Relaxed surfaces of SbCsK2 (Fm-3m)

Miller indices refer to the conventional cell with roughly a = 8.4 Å. A slab's termination, or an adsorbate's site, needn't be the most stable one. Unless it was free, the lattice is the bulk crystal's, which may come from another functional.

A (110) slab (5 Cs, 10 K and 5 Sb atoms), relaxed in r2SCAN+rVV10:
20
Lattice="5.9198 0 0 0 8.3719 0 0 0 28.2196" pbc="T T F"
K 2.96 1.785 7.684
K 2.96 6.586 7.684
Sb 0 0 8.24
Cs 0 4.186 8.182
Sb 2.96 4.186 10.92
Cs 2.96 0 10.995
K 0 2.075 11.11
K 0 6.296 11.11
Sb 0 0 14.11
K 2.96 2.042 14.11
Cs 0 4.186 14.11
K 2.96 6.33 14.11
K 0 2.075 17.109
K 0 6.296 17.109
Cs 2.96 0 17.224
Sb 2.96 4.186 17.3
Sb 0 0 19.98
Cs 0 4.186 20.037
K 2.96 1.785 20.535
K 2.96 6.586 20.535

A (110) slab (7 Cs, 14 K and 7 Sb atoms), relaxed in r2SCAN+rVV10 with the first 12 atoms held:
28
Lattice="5.9198 0 0 0 8.3719 0 0 0 34.1394" pbc="T T F"
Sb 0 0 14.11
K 2.96 2.093 14.11
Cs 0 4.186 14.11
K 2.96 6.279 14.11
Cs 2.96 0 17.07
K 0 2.093 17.07
Sb 2.96 4.186 17.07
K 0 6.279 17.07
Sb 0 0 20.03
K 2.96 2.093 20.03
Cs 0 4.186 20.03
K 2.96 6.279 20.03
K 2.96 1.786 7.683
K 2.96 6.586 7.683
Sb 0 0 8.235
Cs 0 4.186 8.178
Sb 2.96 4.186 10.903
Cs 2.96 0 11.003
K 0 2.077 11.11
K 0 6.295 11.11
K 0 2.077 23.03
K 0 6.295 23.03
Cs 2.96 0 23.136
Sb 2.96 4.186 23.237
Sb 0 0 25.904
Cs 0 4.186 25.962
K 2.96 1.786 26.456
K 2.96 6.586 26.456
